Relaxed structures from a DFT study of these cases:
- a 2-atom Rh cluster on graphene
- a single Rh adatom on graphene
- a 3-atom Rh cluster on graphene
- a 4-atom Rh cluster on graphene
- a 5-atom Rh cluster on graphene
- a 6-atom Rh cluster on graphene

They can include metastable forms and reference structures, such as a clean host or a free molecule. Learned potentials proposed many of the starting structures, and made any amorphous part.

A slab (C50Rh, net moment 1 μB), relaxed in r2SCAN+rVV10:
51
Lattice="12.2745 0 0 6.1372 10.63 0 0 0 18.5" pbc="T T F"
C 2.451 0.005 1.989
C 4.909 0.014 2.016
C 7.368 0.002 2.015
C 9.821 0.001 2.002
C 12.274 0.001 1.99
C 1.226 0.711 1.99
C 3.681 0.713 2.001
C 6.137 0.712 2.018
C 8.594 0.71 2.01
C 11.048 0.708 1.999
C 1.228 2.127 1.994
C 3.682 2.129 2
C 6.138 2.128 2.012
C 8.592 2.127 2.013
C 11.047 2.125 2.005
C 2.455 2.834 1.994
C 4.91 2.835 2.005
C 7.365 2.834 2.013
C 9.819 2.833 2.012
C 12.275 2.832 2
C 9.819 4.249 2.018
C 12.277 4.248 2.001
C 2.456 4.25 1.99
C 4.909 4.252 1.999
C 7.363 4.251 2.01
C 11.048 4.946 2.016
C 3.683 4.96 1.99
C 6.136 4.96 2.002
C 8.588 4.959 2.015
C 13.506 4.956 1.99
C 3.685 6.378 1.987
C 6.134 6.378 1.994
C 8.579 6.372 2.009
C 11.049 6.368 2.012
C 13.516 6.371 1.984
C 4.91 7.087 1.989
C 7.359 7.086 1.994
C 9.808 7.083 2.005
C 12.291 7.078 1.987
C 14.736 7.086 1.985
C 4.91 8.504 1.989
C 7.358 8.505 1.984
C 9.803 8.513 1.987
C 12.287 8.507 2.006
C 14.736 8.505 1.994
C 6.135 9.213 1.987
C 8.579 9.22 1.983
C 11.045 9.222 2.011
C 13.515 9.219 2.009
C 15.96 9.213 1.994
Rh 11.053 7.793 3.796

A slab (C50Rh, net moment 1 μB), relaxed in PBEsol:
51
Lattice="12.294 0 0 6.147 10.6469 0 0 0 18.5294" pbc="T T F"
C 2.455 0.005 2.005
C 4.918 0.016 2.009
C 7.38 0.005 2.006
C 9.836 0.001 2.002
C 12.293 0.001 2.001
C 1.228 0.712 2.001
C 3.686 0.715 2.006
C 6.149 0.715 2.006
C 8.607 0.712 2.003
C 11.064 0.71 2.001
C 1.23 2.13 2.001
C 3.687 2.132 2.002
C 6.148 2.132 2.003
C 8.605 2.13 2.003
C 11.065 2.128 2.002
C 2.458 2.839 2.001
C 4.918 2.84 2.002
C 7.377 2.839 2.003
C 9.834 2.837 2.003
C 12.295 2.837 2.002
C 2.461 4.257 2.001
C 4.918 4.259 2.001
C 7.375 4.257 2.003
C 9.833 4.253 2.007
C 12.296 4.253 2.006
C 3.689 4.968 2.001
C 6.146 4.968 2.002
C 8.602 4.964 2.006
C 11.065 4.952 2.009
C 13.527 4.964 2.005
C 3.691 6.388 2.001
C 6.145 6.388 2.001
C 8.592 6.38 2.009
C 11.064 6.373 2
C 13.537 6.38 2.009
C 4.918 7.099 2
C 7.371 7.097 2.005
C 9.822 7.09 2
C 12.307 7.091 2.001
C 14.759 7.097 2.005
C 4.918 8.517 2
C 7.371 8.519 2.005
C 9.822 8.525 2
C 12.307 8.525 2
C 14.758 8.519 2.005
C 6.144 9.228 2.001
C 8.592 9.236 2.009
C 11.065 9.243 2
C 13.537 9.236 2.009
C 15.985 9.228 2.001
Rh 11.069 7.806 3.729

A slab (C50Rh, net moment 1 μB), relaxed in rev-vdW-DF2:
51
Lattice="12.3195 0 0 6.1598 10.669 0 0 0 18.5679" pbc="T T F"
C 2.461 0.004 2.006
C 4.928 0.014 2.011
C 7.395 0.004 2.011
C 9.856 0.001 2.008
C 12.319 0.001 2.004
C 1.23 0.713 2.004
C 3.694 0.716 2.008
C 6.162 0.716 2.011
C 8.625 0.713 2.01
C 11.087 0.712 2.007
C 1.232 2.134 2.005
C 3.695 2.136 2.007
C 6.161 2.135 2.011
C 8.623 2.134 2.012
C 11.087 2.133 2.009
C 2.463 2.845 2.005
C 4.928 2.846 2.009
C 7.392 2.845 2.012
C 9.855 2.843 2.011
C 12.32 2.843 2.007
C 2.466 4.266 2.004
C 4.928 4.267 2.007
C 7.391 4.266 2.01
C 9.854 4.263 2.011
C 12.321 4.263 2.008
C 3.697 4.978 2.004
C 6.159 4.978 2.008
C 8.62 4.975 2.011
C 11.088 4.965 2.012
C 13.555 4.975 2.006
C 3.698 6.401 2.003
C 6.157 6.401 2.005
C 8.611 6.394 2.011
C 11.087 6.387 2.006
C 13.564 6.394 2.009
C 4.928 7.114 2.003
C 7.386 7.112 2.006
C 9.844 7.106 2.006
C 12.331 7.106 2.006
C 14.789 7.112 2.005
C 4.928 8.535 2.003
C 7.387 8.536 2.005
C 9.844 8.542 2.006
C 12.331 8.542 2.006
C 14.789 8.536 2.006
C 6.157 9.247 2.003
C 16.018 9.247 2.005
C 8.611 9.254 2.008
C 11.088 9.261 2.006
C 13.564 9.254 2.011
Rh 11.092 7.822 3.79

A slab (C50Rh2), relaxed in r2SCAN+rVV10:
52
Lattice="12.2745 0 0 6.1372 10.63 0 0 0 18.5" pbc="T T F"
C 4.91 0 1.948
C 6.136 4.963 1.945
C 6.137 6.377 1.937
C 8.591 6.378 1.933
C 4.909 7.087 1.948
C 7.366 7.083 1.928
C 9.819 7.088 1.933
C 7.369 8.498 1.94
C 9.822 8.502 1.928
C 12.274 8.506 1.944
C 8.595 9.206 1.94
C 11.048 9.212 1.936
C 7.363 -0.001 1.981
C 3.688 0.705 1.97
C 6.138 0.709 1.96
C 8.591 0.706 2.032
C 3.689 2.124 1.997
C 6.137 2.126 1.958
C 8.583 2.134 2.021
C 4.914 2.835 1.966
C 7.362 2.837 1.968
C 2.457 4.252 2.031
C 4.91 4.252 1.964
C 7.361 4.254 1.954
C 9.81 4.258 2.015
C 3.684 4.962 1.981
C 8.588 4.963 1.958
C 11.046 4.972 2.015
C 13.499 4.972 2.021
C 11.046 6.383 1.958
C 13.501 6.382 1.967
C 15.955 6.378 1.96
C 12.274 7.091 1.954
C 14.729 7.087 1.957
C 4.91 8.498 1.97
C 14.727 8.501 1.966
C 6.143 9.204 1.976
C 13.502 9.213 1.964
C 15.955 9.206 1.998
C 8.597 10.621 1.976
C 1.237 0.683 2.053
C 2.473 2.838 2.063
C 9.795 2.853 2.091
C 12.27 4.282 2.09
C 6.155 10.61 2.054
C 15.945 10.616 2.064
C 11.051 0.692 2.185
C 1.241 2.114 2.184
C 11.021 2.134 2.259
C 12.281 2.861 2.258
Rh 10.908 1.345 4.169
Rh 13.022 2.571 4.167

A slab (C50Rh2, net moment 4 μB), relaxed in r2SCAN+rVV10:
52
Lattice="12.2745 0 0 6.1372 10.63 0 0 0 18.5" pbc="T T F"
C -0.001 0 2.001
C 1.227 0.709 2.002
C 3.681 0.707 2.001
C 6.138 0.698 1.994
C 8.595 0.707 1.995
C 11.048 0.709 2
C 3.672 2.119 2.004
C 6.137 2.115 1.989
C 8.601 2.119 1.998
C 11.048 2.125 2.001
C 13.5 2.125 2.003
C 2.453 2.834 2.003
C 4.903 2.829 2
C 7.373 2.828 1.994
C 9.823 2.834 2.001
C 12.275 2.835 2.002
C 4.9 4.256 2.004
C 7.373 4.255 2.007
C 9.822 4.253 2.004
C 12.274 4.251 2.002
C 14.725 4.253 2.002
C 3.671 4.968 2.002
C 6.138 4.972 2.004
C 8.604 4.967 2.006
C 11.05 4.962 2.003
C 13.501 4.962 2.002
C 6.136 6.393 1.999
C 8.594 6.38 2.002
C 11.047 6.378 2.003
C 13.501 6.378 2.001
C 15.953 6.38 1.997
C 4.91 7.091 1.996
C 7.366 7.091 1.999
C 9.822 7.088 2.002
C 12.275 7.087 2.001
C 14.729 7.088 1.998
C 7.365 8.505 1.999
C 9.819 8.504 2.001
C 12.274 8.503 1.999
C 14.729 8.504 1.997
C 17.183 8.506 1.997
C 6.138 9.214 1.999
C 8.593 9.213 2.001
C 11.047 9.212 1.999
C 13.503 9.211 1.996
C 15.957 9.213 1.997
C 8.59 10.628 2.001
C 11.046 10.626 1.997
C 13.502 10.626 1.994
C 15.958 10.628 1.997
Rh 6.116 3.681 3.89
Rh 5.95 4.737 6

A slab (C50Rh2, net moment 2 μB), relaxed in r2SCAN+rVV10:
52
Lattice="12.2745 0 0 6.1372 10.63 0 0 0 18.5" pbc="T T F"
C 4.91 0 1.975
C 7.363 -0.001 1.974
C 1.23 0.704 1.996
C 3.684 0.706 1.981
C 6.136 0.708 1.971
C 8.59 0.706 1.971
C 11.044 0.702 1.99
C 1.236 2.114 2.027
C 3.686 2.122 1.994
C 6.136 2.125 1.971
C 8.587 2.123 1.97
C 11.037 2.112 2.017
C 2.461 2.821 2.025
C 4.912 2.833 1.984
C 7.362 2.834 1.969
C 9.81 2.829 1.992
C 9.802 4.25 2.018
C 4.917 4.251 1.986
C 7.362 4.251 1.972
C 3.699 4.962 2.014
C 6.14 4.962 1.971
C 8.585 4.962 1.989
C 3.692 6.383 1.992
C 6.14 6.379 1.969
C 8.589 6.38 1.986
C 11.041 6.393 2.028
C 4.915 7.09 1.97
C 7.366 7.088 1.972
C 9.816 7.091 1.995
C 12.265 7.099 2.03
C 14.74 7.1 2.022
C 4.912 8.506 1.971
C 7.365 8.505 1.972
C 9.818 8.508 1.982
C 12.272 8.509 1.998
C 14.732 8.511 1.993
C 6.139 9.213 1.973
C 8.592 9.213 1.975
C 11.045 9.216 1.983
C 13.502 9.216 1.989
C 15.96 9.215 1.975
C 6.138 10.627 1.987
C 8.594 10.627 1.982
C 15.954 10.628 1.974
C 12.272 2.814 2.081
C 2.474 4.243 2.077
C 12.263 4.244 2.096
C 11.029 4.969 2.085
C 13.515 4.966 2.096
C 13.504 6.397 2.089
Rh 11.798 4.013 4.07
Rh 13.937 5.266 4.072

A slab (C50Rh2), relaxed in r2SCAN+rVV10:
52
Lattice="12.2745 0 0 6.1372 10.63 0 0 0 18.5" pbc="T T F"
C 7.366 0 1.95
C 8.592 0.708 1.95
C 8.592 2.126 1.947
C 9.82 2.835 1.95
C 9.82 4.251 1.95
C 11.046 4.961 1.95
C 11.047 6.378 1.95
C 12.275 7.087 1.947
C 12.275 8.505 1.95
C 13.501 9.213 1.95
C 4.919 0.001 1.996
C 9.812 0 1.975
C 6.144 0.71 1.966
C 11.037 0.714 2
C 3.689 2.129 2.021
C 6.14 2.126 1.969
C 11.043 2.133 1.975
C 2.454 2.842 2.02
C 4.913 2.836 1.984
C 7.367 2.833 1.956
C 12.27 2.843 1.996
C 7.367 4.25 1.968
C 4.91 4.252 1.98
C 12.273 4.258 1.966
C 14.729 4.255 1.984
C 3.682 4.961 1.98
C 6.138 4.957 1.984
C 8.594 4.954 1.965
C 13.5 4.963 1.969
C 6.138 6.37 2.02
C 8.596 6.37 1.996
C 13.499 6.38 1.956
C 15.954 6.377 1.984
C 4.903 7.084 2.02
C 9.823 7.08 1.975
C 14.726 7.087 1.968
C 9.829 8.498 2
C 14.723 8.502 1.965
C 11.055 9.213 1.975
C 15.948 9.212 1.996
C 12.25 0.014 2.084
C 3.704 0.716 2.055
C 13.498 2.148 2.055
C 7.369 7.064 2.054
C 17.163 8.497 2.054
C 8.617 9.198 2.084
C 1.214 0.721 2.154
C 7.378 8.492 2.153
C 6.12 9.218 2.153
C 8.609 10.625 2.154
Rh 1.838 0.344 4.126
Rh 6.753 8.863 4.124

A slab (C50Rh2, net moment 4 μB), relaxed in r2SCAN+rVV10:
52
Lattice="12.2745 0 0 6.1372 10.63 0 0 0 18.5" pbc="T T F"
C 0 -0.001 2
C 2.455 0 1.998
C 4.909 0.002 1.997
C 7.365 0.002 1.999
C 9.82 0 2.001
C 1.228 0.707 1.999
C 3.682 0.709 1.998
C 6.137 0.71 1.999
C 8.592 0.709 2
C 11.047 0.707 2
C 1.229 2.123 1.998
C 3.683 2.125 1.999
C 6.137 2.126 2.001
C 8.591 2.125 2.001
C 11.047 2.123 2
C 2.457 2.832 1.998
C 4.91 2.834 2
C 7.364 2.834 2.002
C 9.817 2.832 2.001
C 12.275 2.825 1.999
C 2.464 4.247 1.999
C 9.809 4.245 2.004
C 12.276 4.242 1.994
C 4.911 4.251 2.001
C 7.363 4.251 2.001
C 3.686 4.959 2
C 6.137 4.96 2.001
C 8.589 4.959 2.001
C 11.04 4.953 2.002
C 13.51 4.955 1.994
C 3.686 6.379 2.001
C 6.137 6.378 2.001
C 8.588 6.379 2
C 11.037 6.382 2.008
C 13.512 6.381 2.002
C 4.912 7.087 2.001
C 7.362 7.087 2
C 9.806 7.093 2.002
C 12.276 7.097 2.007
C 14.741 7.092 2.003
C 4.911 8.505 2.001
C 7.364 8.505 2
C 9.816 8.506 1.997
C 12.275 8.519 2
C 14.733 8.506 2
C 6.137 9.213 2.001
C 8.591 9.214 1.998
C 11.047 9.216 1.996
C 13.503 9.217 1.999
C 15.958 9.214 2.001
Rh 12.182 5.845 3.888
Rh 11.632 6.89 5.937

A slab (C50Rh2, net moment 4 μB), relaxed in r2SCAN+rVV10:
52
Lattice="12.2745 0 0 6.1372 10.63 0 0 0 18.5" pbc="T T F"
C 2.458 0.002 2.002
C 4.911 0 2.002
C 7.364 0 2
C 9.816 0.002 1.998
C 12.275 0.014 2.005
C 1.228 0.712 2.003
C 3.684 0.71 2.002
C 6.137 0.709 2.001
C 8.591 0.71 1.999
C 11.047 0.712 2
C 1.228 2.128 2.003
C 3.682 2.126 2.003
C 6.137 2.125 2.001
C 8.592 2.126 1.999
C 11.047 2.128 2
C 2.455 2.835 2.003
C 4.91 2.833 2.002
C 7.365 2.833 2
C 9.82 2.835 1.999
C 12.274 2.836 2.002
C 4.91 4.249 2.001
C 7.366 4.248 1.999
C 2.453 4.251 2.002
C 9.821 4.251 1.998
C 12.274 4.252 2.001
C 6.138 4.949 2.001
C 3.679 4.958 2.002
C 8.595 4.958 1.997
C 11.048 4.96 1.999
C 13.501 4.96 2.001
C 6.139 6.368 1.995
C 8.601 6.373 1.995
C 11.049 6.377 1.998
C 13.5 6.377 1.999
C 15.946 6.371 2.002
C 4.902 7.08 2.003
C 7.374 7.082 1.989
C 9.823 7.085 1.996
C 12.274 7.086 1.999
C 14.726 7.085 1.998
C 7.375 8.507 1.996
C 9.823 8.505 1.998
C 12.274 8.504 1.999
C 14.725 8.506 1.997
C 17.175 8.509 2.006
C 6.139 9.223 2.007
C 8.602 9.218 2.001
C 11.049 9.213 2
C 13.5 9.213 1.998
C 15.944 9.22 2
Rh 6 7.885 3.883
Rh 5.09 8.523 5.973

A slab (C50Rh2, net moment 2 μB), relaxed in PBEsol:
52
Lattice="12.294 0 0 6.147 10.6469 0 0 0 18.5294" pbc="T T F"
C 4.918 0.001 1.97
C 7.375 0 1.971
C 1.232 0.704 1.998
C 3.69 0.706 1.979
C 6.147 0.71 1.967
C 8.605 0.708 1.971
C 11.062 0.703 1.995
C 1.24 2.115 2.035
C 3.692 2.124 1.996
C 6.147 2.129 1.969
C 8.601 2.127 1.972
C 11.054 2.115 2.028
C 2.466 2.823 2.034
C 4.921 2.837 1.986
C 7.374 2.839 1.97
C 9.826 2.834 2.001
C 4.925 4.257 1.993
C 7.373 4.258 1.976
C 9.817 4.257 2.031
C 3.706 4.97 2.026
C 6.15 4.97 1.975
C 8.598 4.97 1.996
C 3.698 6.393 2.001
C 6.149 6.388 1.97
C 8.602 6.391 1.988
C 11.057 6.406 2.036
C 4.922 7.101 1.972
C 7.377 7.099 1.969
C 9.831 7.104 1.997
C 12.282 7.113 2.037
C 14.764 7.113 2.034
C 4.919 8.52 1.972
C 7.377 8.518 1.967
C 9.833 8.522 1.979
C 12.291 8.524 1.999
C 14.755 8.525 1.999
C 6.148 9.227 1.97
C 8.604 9.227 1.97
C 11.062 9.231 1.979
C 13.523 9.232 1.99
C 15.985 9.229 1.978
C 6.147 10.643 1.988
C 8.608 10.644 1.979
C 15.98 10.645 1.977
C 12.293 2.817 2.096
C 2.478 4.249 2.094
C 12.283 4.251 2.086
C 11.046 4.978 2.101
C 13.536 4.974 2.086
C 13.524 6.409 2.104
Rh 11.82 4.027 4.03
Rh 13.955 5.269 4.032

A slab (C50Rh2, net moment 2 μB), relaxed in rev-vdW-DF2:
52
Lattice="12.3195 0 0 6.1598 10.669 0 0 0 18.5679" pbc="T T F"
C 4.928 0.001 1.98
C 7.391 0 1.978
C 1.234 0.706 2.002
C 3.697 0.708 1.987
C 6.159 0.711 1.976
C 8.622 0.709 1.974
C 11.085 0.705 1.995
C 1.24 2.122 2.037
C 3.699 2.13 2
C 6.159 2.133 1.975
C 8.62 2.131 1.973
C 11.078 2.12 2.025
C 2.47 2.832 2.035
C 4.931 2.843 1.989
C 7.389 2.845 1.973
C 9.847 2.84 1.997
C 4.935 4.266 1.991
C 7.389 4.266 1.976
C 9.839 4.266 2.027
C 3.712 4.98 2.022
C 6.163 4.98 1.975
C 8.617 4.98 1.994
C 3.705 6.407 1.997
C 6.162 6.402 1.972
C 8.621 6.403 1.991
C 11.081 6.416 2.038
C 4.932 7.115 1.973
C 7.392 7.114 1.976
C 9.852 7.117 2.001
C 12.31 7.126 2.04
C 14.794 7.126 2.031
C 4.929 8.537 1.975
C 7.392 8.536 1.976
C 9.854 8.539 1.988
C 12.317 8.54 2.003
C 14.786 8.542 1.998
C 6.161 9.247 1.977
C 8.623 9.246 1.98
C 11.085 9.25 1.988
C 16.018 9.248 1.979
C 13.551 9.25 1.994
C 6.16 10.666 1.992
C 8.626 10.667 1.988
C 16.013 10.667 1.978
C 12.317 2.824 2.1
C 2.484 4.259 2.097
C 12.308 4.259 2.118
C 11.069 4.987 2.106
C 13.565 4.985 2.119
C 13.553 6.422 2.109
Rh 11.842 4.03 4.097
Rh 13.987 5.284 4.099

A slab (C50Rh2, net moment 2.3 μB), relaxed in PBEsol:
52
Lattice="12.294 0 0 6.147 10.6469 0 0 0 18.5294" pbc="T T F"
C 0 -0.001 2.003
C 2.459 0.001 2.011
C 4.917 0.002 2.014
C 7.377 0.003 2.004
C 9.835 0.001 1.998
C 1.23 0.708 2.006
C 3.688 0.71 2.01
C 6.147 0.711 2.007
C 8.606 0.71 1.998
C 11.064 0.708 1.999
C 1.23 2.126 2.005
C 3.689 2.128 2.005
C 6.147 2.13 2.001
C 8.604 2.128 1.995
C 11.064 2.126 1.998
C 2.462 2.837 2.005
C 4.918 2.839 2.001
C 7.375 2.838 1.996
C 9.832 2.835 1.993
C 12.294 2.828 2.002
C 9.822 4.25 1.992
C 12.294 4.249 1.99
C 2.469 4.253 2
C 4.919 4.258 1.998
C 7.375 4.258 1.995
C 3.692 4.968 1.997
C 6.146 4.969 1.996
C 8.601 4.966 1.996
C 11.053 4.957 1.989
C 13.532 4.964 1.988
C 3.694 6.389 1.993
C 6.147 6.388 1.996
C 8.601 6.389 2.007
C 11.053 6.389 2.031
C 13.539 6.392 1.991
C 4.92 7.099 1.994
C 7.373 7.099 2.002
C 9.818 7.106 2.028
C 12.299 7.109 2.032
C 14.768 7.105 1.994
C 4.919 8.518 1.996
C 7.376 8.518 2.006
C 9.831 8.519 2.025
C 12.296 8.536 2.03
C 14.757 8.521 1.998
C 6.147 9.227 2.001
C 8.604 9.229 2.014
C 11.066 9.231 2.025
C 13.525 9.232 2.009
C 15.984 9.229 1.996
Rh 12.206 5.841 3.802
Rh 11.701 6.793 5.793

A slab (C50Rh2, net moment 2.3 μB), relaxed in rev-vdW-DF2:
52
Lattice="12.3195 0 0 6.1598 10.669 0 0 0 18.5679" pbc="T T F"
C 0 -0.001 2.008
C 2.464 0.001 2.014
C 4.928 0.002 2.013
C 7.393 0.003 2.002
C 9.856 0 2
C 1.232 0.71 2.012
C 3.696 0.712 2.014
C 6.16 0.712 2.008
C 8.624 0.711 1.999
C 11.087 0.709 2.004
C 1.233 2.131 2.011
C 3.697 2.133 2.012
C 6.16 2.135 2.006
C 8.622 2.132 1.998
C 11.086 2.131 2.002
C 2.466 2.843 2.012
C 4.928 2.845 2.009
C 7.391 2.845 2
C 9.852 2.841 1.997
C 12.319 2.837 2.006
C 2.471 4.264 2.008
C 4.93 4.267 2.005
C 7.391 4.268 1.999
C 9.846 4.259 1.995
C 12.319 4.259 1.998
C 3.699 4.978 2.004
C 6.159 4.979 2.002
C 8.62 4.977 1.998
C 11.078 4.965 1.999
C 13.559 4.975 1.999
C 3.701 6.402 1.999
C 6.16 6.402 2.001
C 8.619 6.403 2.006
C 11.076 6.4 2.047
C 13.568 6.403 2
C 4.93 7.114 2
C 7.389 7.114 2.004
C 9.838 7.121 2.027
C 12.326 7.122 2.047
C 14.796 7.118 1.997
C 4.929 8.536 2.001
C 7.391 8.536 2.009
C 9.852 8.536 2.021
C 14.787 8.538 1.998
C 12.322 8.555 2.026
C 6.159 9.247 2.006
C 8.622 9.248 2.014
C 16.016 9.247 1.999
C 11.089 9.25 2.02
C 13.553 9.251 2.005
Rh 12.148 6.01 3.897
Rh 11.418 7.317 5.616

A slab (C50Rh3, net moment 1 μB), relaxed in r2SCAN+rVV10:
53
Lattice="12.2745 0 0 6.1372 10.63 0 0 0 18.5" pbc="T T F"
C 0 0 1.914
C 1.225 0.707 1.909
C 3.677 0.703 1.945
C 11.048 0.707 1.93
C 11.05 2.122 1.948
C 13.499 2.125 1.918
C 2.447 2.833 1.945
C 12.275 2.835 1.932
C 12.278 4.252 1.947
C 13.5 4.963 1.949
C 12.276 7.088 1.949
C 7.363 8.508 1.947
C 9.821 8.507 1.947
C 14.73 8.505 1.948
C 17.183 8.507 1.944
C 6.136 9.214 1.93
C 8.593 9.214 1.932
C 11.048 9.21 1.949
C 15.956 9.212 1.937
C 8.59 10.628 1.918
C 15.959 10.627 1.945
C 6.13 0.691 2.041
C 8.599 0.704 2.002
C 3.672 2.12 1.966
C 9.828 2.829 2.016
C 14.721 4.249 1.972
C 9.843 4.251 2.046
C 3.663 4.964 2.041
C 11.057 4.964 1.981
C 8.603 6.4 2.046
C 11.054 6.382 1.966
C 13.502 6.378 1.953
C 15.949 6.38 2.003
C 4.909 7.094 2.001
C 7.363 7.096 2.016
C 9.828 7.094 1.98
C 14.729 7.088 1.961
C 12.274 8.504 1.953
C 13.503 9.212 1.961
C 11.04 10.624 1.972
C 13.5 10.622 2.004
C 8.611 2.112 2.075
C 4.886 2.821 2.054
C 8.623 4.979 2.13
C 6.134 6.401 2.074
C 6.116 2.111 2.152
C 4.886 4.242 2.152
C 7.373 2.815 2.259
C 7.393 4.268 2.282
C 6.124 4.977 2.258
Rh 6.792 2.493 4.235
Rh 5.553 4.637 4.233
Rh 8.101 4.679 4.184

A slab (C50Rh3, net moment 5 μB), relaxed in r2SCAN+rVV10:
53
Lattice="12.2745 0 0 6.1372 10.63 0 0 0 18.5" pbc="T T F"
C 2.454 0.001 1.984
C 4.907 0.001 1.995
C 7.359 0.004 2.018
C 9.82 0.006 2.02
C 12.275 0.004 1.992
C 1.228 0.71 1.989
C 3.681 0.711 1.989
C 6.134 0.71 2.002
C 8.591 0.712 2.013
C 11.049 0.712 2.002
C 3.68 2.124 1.992
C 6.138 2.123 1.993
C 8.592 2.124 1.998
C 11.045 2.126 1.995
C 13.497 2.125 1.994
C 2.451 2.834 1.999
C 4.912 2.826 1.989
C 7.366 2.831 1.991
C 9.82 2.834 1.993
C 12.273 2.834 1.993
C 4.917 4.238 1.988
C 7.372 4.246 1.983
C 14.718 4.243 2.012
C 9.82 4.25 1.985
C 12.27 4.25 1.992
C 3.682 4.947 2.017
C 6.148 4.952 1.98
C 8.596 4.96 1.98
C 11.046 4.96 1.987
C 13.496 4.958 2.008
C 3.691 6.372 2.026
C 6.151 6.377 1.977
C 8.596 6.377 1.976
C 11.045 6.376 1.984
C 13.487 6.373 2.034
C 4.926 7.095 1.989
C 7.375 7.09 1.975
C 9.82 7.088 1.978
C 12.269 7.084 2.004
C 4.918 8.517 1.996
C 7.368 8.505 1.974
C 9.818 8.504 1.981
C 12.267 8.506 2.013
C 6.142 9.217 1.983
C 8.593 9.215 1.977
C 11.045 9.214 1.994
C 13.488 9.223 2.041
C 15.965 9.224 2.037
C 14.719 7.088 2.108
C 14.722 8.517 2.078
Rh 4.497 5.931 3.975
Rh 15.012 7.872 4.188
Rh 15.081 6.02 5.737

A slab (C50Rh3, net moment 3 μB), relaxed in r2SCAN+rVV10:
53
Lattice="12.2745 0 0 6.1372 10.63 0 0 0 18.5" pbc="T T F"
C 2.455 0.004 1.929
C 4.91 0.001 1.916
C 9.82 0 1.919
C 12.274 0.004 1.933
C 1.227 0.711 1.92
C 3.682 0.708 1.916
C 6.136 0.705 1.932
C 8.593 0.704 1.93
C 11.047 0.709 1.919
C 1.227 2.126 1.908
C 3.679 2.123 1.932
C 11.051 2.123 1.93
C 2.452 2.833 1.919
C 12.276 2.834 1.92
C 14.725 4.25 1.929
C 12.278 4.251 1.932
C 13.501 4.961 1.916
C 13.502 6.378 1.917
C 12.279 7.088 1.931
C 14.726 7.088 1.929
C 12.278 8.505 1.919
C 14.728 8.506 1.92
C 11.051 9.216 1.928
C 13.502 9.213 1.908
C 15.954 9.215 1.934
C 13.502 10.628 1.92
C 6.134 2.117 1.997
C 8.594 2.115 1.994
C 4.902 2.828 1.997
C 9.828 2.828 1.994
C 3.672 4.956 1.993
C 11.056 4.958 1.996
C 11.057 6.381 1.996
C 15.947 6.381 1.994
C 9.829 8.511 1.992
C 17.178 8.511 1.999
C 6.135 9.222 1.999
C 8.594 9.223 1.993
C 7.362 2.807 2.075
C 4.887 4.237 2.075
C 9.844 4.24 2.074
C 4.887 7.102 2.076
C 9.844 7.099 2.074
C 7.363 8.531 2.075
C 7.368 4.223 2.267
C 6.11 4.949 2.268
C 8.616 4.943 2.265
C 6.11 6.39 2.267
C 8.616 6.396 2.265
C 7.369 7.116 2.266
Rh 8.107 4.376 4.237
Rh 5.869 5.667 4.235
Rh 8.108 6.96 4.237

A slab (C50Rh3, net moment 3 μB), relaxed in r2SCAN+rVV10:
53
Lattice="12.2745 0 0 6.1372 10.63 0 0 0 18.5" pbc="T T F"
C 0.002 0 1.938
C 1.228 0.708 1.944
C 11.05 0.71 1.929
C 1.228 2.124 1.94
C 6.137 2.13 1.937
C 8.592 2.131 1.904
C 11.047 2.126 1.908
C 2.455 2.83 1.948
C 4.909 2.835 1.932
C 7.364 2.837 1.903
C 9.819 2.835 1.892
C 12.274 2.832 1.93
C 4.91 4.251 1.924
C 7.362 4.253 1.891
C 9.816 4.25 1.904
C 6.137 4.961 1.907
C 8.589 4.96 1.903
C 6.138 6.378 1.922
C 8.588 6.376 1.936
C 7.363 7.087 1.931
C 7.362 8.503 1.949
C 6.141 9.214 1.945
C 2.451 0.002 1.982
C 9.826 0.004 1.976
C 3.679 0.714 1.996
C 6.138 0.718 2.02
C 8.592 0.717 1.969
C 3.682 2.129 1.951
C 2.459 4.244 1.981
C 12.275 4.244 1.978
C 13.505 4.939 2.041
C 3.686 4.955 1.967
C 11.04 4.957 1.969
C 3.691 6.373 2.003
C 4.916 7.087 1.965
C 9.812 7.081 2.019
C 4.919 8.504 1.978
C 8.585 9.213 1.995
C 15.977 9.221 2.037
C 4.902 0.019 2.071
C 7.37 0.024 2.069
C 11.028 6.362 2.069
C 14.752 7.074 2.117
C 9.799 8.502 2.07
C 13.518 6.359 2.184
C 14.754 8.5 2.18
C 11.018 9.229 2.193
C 12.262 7.06 2.281
C 12.253 8.517 2.338
C 13.52 9.236 2.282
Rh 12.865 6.631 4.253
Rh 11.658 8.857 4.278
Rh 14.188 8.905 4.254

A slab (C50Rh3, net moment 5 μB), relaxed in r2SCAN+rVV10:
53
Lattice="12.2745 0 0 6.1372 10.63 0 0 0 18.5" pbc="T T F"
C 2.457 0.001 1.979
C 4.91 0.001 1.965
C 7.363 0.004 1.964
C 9.816 0.006 1.984
C 12.277 0.007 2
C 1.23 0.711 1.981
C 3.684 0.708 1.969
C 6.136 0.71 1.959
C 8.589 0.712 1.963
C 11.047 0.712 1.984
C 1.226 2.125 1.976
C 3.683 2.123 1.974
C 6.138 2.124 1.963
C 8.592 2.128 1.959
C 11.046 2.125 1.972
C 2.454 2.83 1.982
C 4.911 2.831 1.978
C 7.366 2.833 1.963
C 9.819 2.835 1.965
C 12.274 2.833 1.977
C 2.452 4.242 2.011
C 4.913 4.244 2.009
C 7.367 4.249 1.978
C 12.271 4.25 1.988
C 9.82 4.25 1.97
C 3.683 4.941 2.045
C 6.143 4.954 2.009
C 8.594 4.958 1.975
C 11.045 4.96 1.981
C 13.496 4.957 2.015
C 6.153 6.367 2.044
C 8.597 6.376 1.982
C 11.044 6.377 1.984
C 13.488 6.375 2.043
C 7.375 7.084 2.009
C 9.821 7.087 1.977
C 12.267 7.088 2.003
C 7.371 8.507 2.011
C 9.821 8.504 1.977
C 12.272 8.506 1.987
C 14.724 8.524 2.028
C 6.147 9.224 2.039
C 8.596 9.214 1.985
C 11.048 9.213 1.972
C 13.499 9.219 1.985
C 15.943 9.227 2.027
C 3.678 6.365 2.139
C 4.923 7.084 2.138
C 14.718 7.096 2.118
C 17.182 8.519 2.115
Rh 15.22 6.436 4.194
Rh 5.236 7.751 4.191
Rh 15.834 8.023 5.847
